Relaxed crystal structures

Pd6CuCd5 (Immm), relaxed in r2SCAN:
{"group": "Immm", "cell": {"a": 4.259, "b": 7.184, "c": 12.783}, "sites": [["Pd", "4g", 0, 0.2393, 0], ["Pd", "8l", 0, 0.256, 0.337], ["Cu", "2b", 0, 0.5, 0.5], ["Cd", "2c", 0.5, 0.5, 0], ["Cd", "4i", 0, 0, 0.1658], ["Cd", "4j", 0.5, 0, 0.3347]]}

Fe2Pd3CuAl6 (P-3m1), relaxed in r2SCAN:
{"group": "P-3m1", "cell": {"a": 4.226, "c": 10.387}, "sites": [["Cu", "1a", 0, 0, 0], ["Al", "2d", "1/3", "2/3", 0.0873], ["Pd", "2d", "2/3", "1/3", 0.1642], ["Al", "2c", 0, 0, 0.2546], ["Fe", "2d", "1/3", "2/3", 0.332], ["Al", "2d", "2/3", "1/3", 0.417], ["Pd", "1b", 0, 0, 0.5]]}

Fe2Pd3CuAl6 (P-3m1), relaxed in PBEsol:
{"group": "P-3m1", "cell": {"a": 4.181, "c": 10.304}, "sites": [["Cu", "1a", 0, 0, 0], ["Al", "2d", "1/3", "2/3", 0.0882], ["Pd", "2d", "2/3", "1/3", 0.1692], ["Al", "2c", 0, 0, 0.2555], ["Fe", "2d", "1/3", "2/3", 0.3352], ["Al", "2d", "2/3", "1/3", 0.4166], ["Pd", "1b", 0, 0, 0.5]]}

Fe2Pd3CuAl6 (P4/mmm), relaxed in r2SCAN:
{"group": "P4/mmm", "cell": {"a": 2.957, "c": 18.168}, "sites": [["Cu", "1a", 0, 0, 0], ["Al", "2h", 0.5, 0.5, 0.0841], ["Fe", "2g", 0, 0, 0.157], ["Al", "2h", 0.5, 0.5, 0.2328], ["Pd", "2g", 0, 0, 0.3233], ["Al", "2h", 0.5, 0.5, 0.4118], ["Pd", "1b", 0, 0, 0.5]]}

Fe2Pd3CuAl6 (P4/mmm), relaxed in r2SCAN:
{"group": "P4/mmm", "cell": {"a": 4.23, "c": 8.99}, "sites": [["Cu", "1a", 0, 0, 0], ["Pd", "1c", 0.5, 0.5, 0], ["Fe", "2g", 0, 0, 0.3325], ["Pd", "2h", 0.5, 0.5, 0.3335], ["Al", "4i", 0, 0.5, 0.1713], ["Al", "2e", 0, 0.5, 0.5]]}

Co2Pd3CuZn6 (P-3m1), relaxed in PBEsol:
{"group": "P-3m1", "cell": {"a": 4.167, "c": 10.19}, "sites": [["Cu", "1a", 0, 0, 0], ["Zn", "2d", "1/3", "2/3", 0.0884], ["Pd", "2d", "2/3", "1/3", 0.1653], ["Zn", "2c", 0, 0, 0.2533], ["Co", "2d", "1/3", "2/3", 0.334], ["Zn", "2d", "2/3", "1/3", 0.4163], ["Pd", "1b", 0, 0, 0.5]]}

Fe2Pd3CuAl6 (Immm), relaxed in r2SCAN:
{"group": "Immm", "cell": {"a": 4.211, "b": 6.04, "c": 12.641}, "sites": [["Cu", "2a", 0, 0, 0], ["Fe", "4i", 0, 0, 0.3343], ["Pd", "2d", 0.5, 0, 0.5], ["Pd", "4j", 0.5, 0, 0.1611], ["Al", "4h", 0, 0.2404, 0.5], ["Al", "8l", 0, 0.2545, 0.1705]]}

Fe2Pd3CuZn2Al4 (P-3m1), relaxed in r2SCAN:
{"group": "P-3m1", "cell": {"a": 4.22, "c": 10.387}, "sites": [["Cu", "1a", 0, 0, 0], ["Zn", "2d", "1/3", "2/3", 0.084], ["Pd", "2d", "2/3", "1/3", 0.1687], ["Al", "2c", 0, 0, 0.2519], ["Fe", "2d", "1/3", "2/3", 0.3332], ["Al", "2d", "2/3", "1/3", 0.4166], ["Pd", "1b", 0, 0, 0.5]]}

CoPd2CuGe2 (Pmn21), relaxed in r2SCAN:
{"group": "Pmn2_1", "cell": {"a": 3.64, "b": 6.287, "c": 7.161}, "sites": [["Co", "2a", 0, 0.8903, 0.06], ["Cu", "2a", 0, 0.3712, 0.4332], ["Pd", "2a", 0, 0.7688, 0.6666], ["Pd", "2a", 0, 0.3027, 0.8403], ["Ge", "2a", 0, 0.5283, 0.131], ["Ge", "2a", 0, 0.9971, 0.3694]]}

NiPd2CuAu4 (P4/mmm), relaxed in PBEsol:
{"group": "P4/mmm", "cell": {"a": 3.939, "c": 7.685}, "sites": [["Ni", "1a", 0, 0, 0], ["Cu", "1d", 0.5, 0.5, 0.5], ["Pd", "1c", 0.5, 0.5, 0], ["Pd", "1b", 0, 0, 0.5], ["Au", "4i", 0, 0.5, 0.2482]]}

Ni2Pd4CuAu (P4/mmm), relaxed in r2SCAN:
{"group": "P4/mmm", "cell": {"a": 5.521, "c": 3.648}, "sites": [["Cu", "1a", 0, 0, 0], ["Au", "1c", 0.5, 0.5, 0], ["Ni", "2f", 0, 0.5, 0], ["Pd", "4k", 0.2424, 0.2424, 0.5]]}

Ni5Pd2Cu (P4/mmm), relaxed in PBEsol:
{"group": "P4/mmm", "cell": {"a": 2.588, "c": 13.902}, "sites": [["Cu", "1a", 0, 0, 0], ["Pd", "2h", 0.5, 0.5, 0.1366], ["Ni", "2g", 0, 0, 0.2697], ["Ni", "2h", 0.5, 0.5, 0.3839], ["Ni", "1b", 0, 0, 0.5]]}

Ni3Pd2Cu (P4/mmm), relaxed in r2SCAN:
{"group": "P4/mmm", "cell": {"a": 2.649, "c": 10.472}, "sites": [["Cu", "1a", 0, 0, 0], ["Pd", "2h", 0.5, 0.5, 0.1779], ["Ni", "2g", 0, 0, 0.3522], ["Ni", "1d", 0.5, 0.5, 0.5]]}

Ni2Pd2Cu (I4/mmm), relaxed in r2SCAN:
{"group": "I4/mmm", "cell": {"a": 2.693, "c": 17.345}, "sites": [["Cu", "2a", 0, 0, 0], ["Pd", "4e", 0, 0, 0.3951], ["Ni", "4e", 0, 0, 0.2078]]}

Ni4Pd4CuCd (P4/mmm), relaxed in r2SCAN:
{"group": "P4/mmm", "cell": {"a": 2.849, "c": 16.372}, "sites": [["Cu", "1a", 0, 0, 0], ["Pd", "2h", 0.5, 0.5, 0.1001], ["Ni", "2g", 0, 0, 0.1988], ["Ni", "2h", 0.5, 0.5, 0.2776], ["Pd", "2g", 0, 0, 0.3776], ["Cd", "1d", 0.5, 0.5, 0.5]]}

Ni4Pd3Cu (P4/mmm), relaxed in r2SCAN:
{"group": "P4/mmm", "cell": {"a": 2.675, "c": 13.885}, "sites": [["Cu", "1a", 0, 0, 0], ["Pd", "2h", 0.5, 0.5, 0.1325], ["Ni", "2g", 0, 0, 0.2622], ["Ni", "2h", 0.5, 0.5, 0.3691], ["Pd", "1b", 0, 0, 0.5]]}

Ni4Pd3Cu (P4mm), relaxed in r2SCAN:
{"group": "P4mm", "cell": {"a": 3.727, "c": 7.158}, "sites": [["Ni", "1a", 0, 0, 0.0008], ["Ni", "1b", 0.5, 0.5, 0], ["Ni", "2c", 0.5, 0, 0.2135], ["Pd", "1a", 0, 0, 0.4598], ["Cu", "1b", 0.5, 0.5, 0.4632], ["Pd", "2c", 0.5, 0, 0.7447]]}

Ni4Pd3Cu (P4mm), relaxed in r2SCAN:
{"group": "P4mm", "cell": {"a": 2.836, "c": 12.33}, "sites": [["Cu", "1a", 0, 0, 0], ["Pd", "1b", 0.5, 0.5, 0.1345], ["Ni", "1a", 0, 0, 0.2657], ["Ni", "1b", 0.5, 0.5, 0.3693], ["Ni", "1a", 0, 0, 0.4769], ["Ni", "1b", 0.5, 0.5, 0.5815], ["Pd", "1a", 0, 0, 0.7108], ["Pd", "1b", 0.5, 0.5, 0.8677]]}
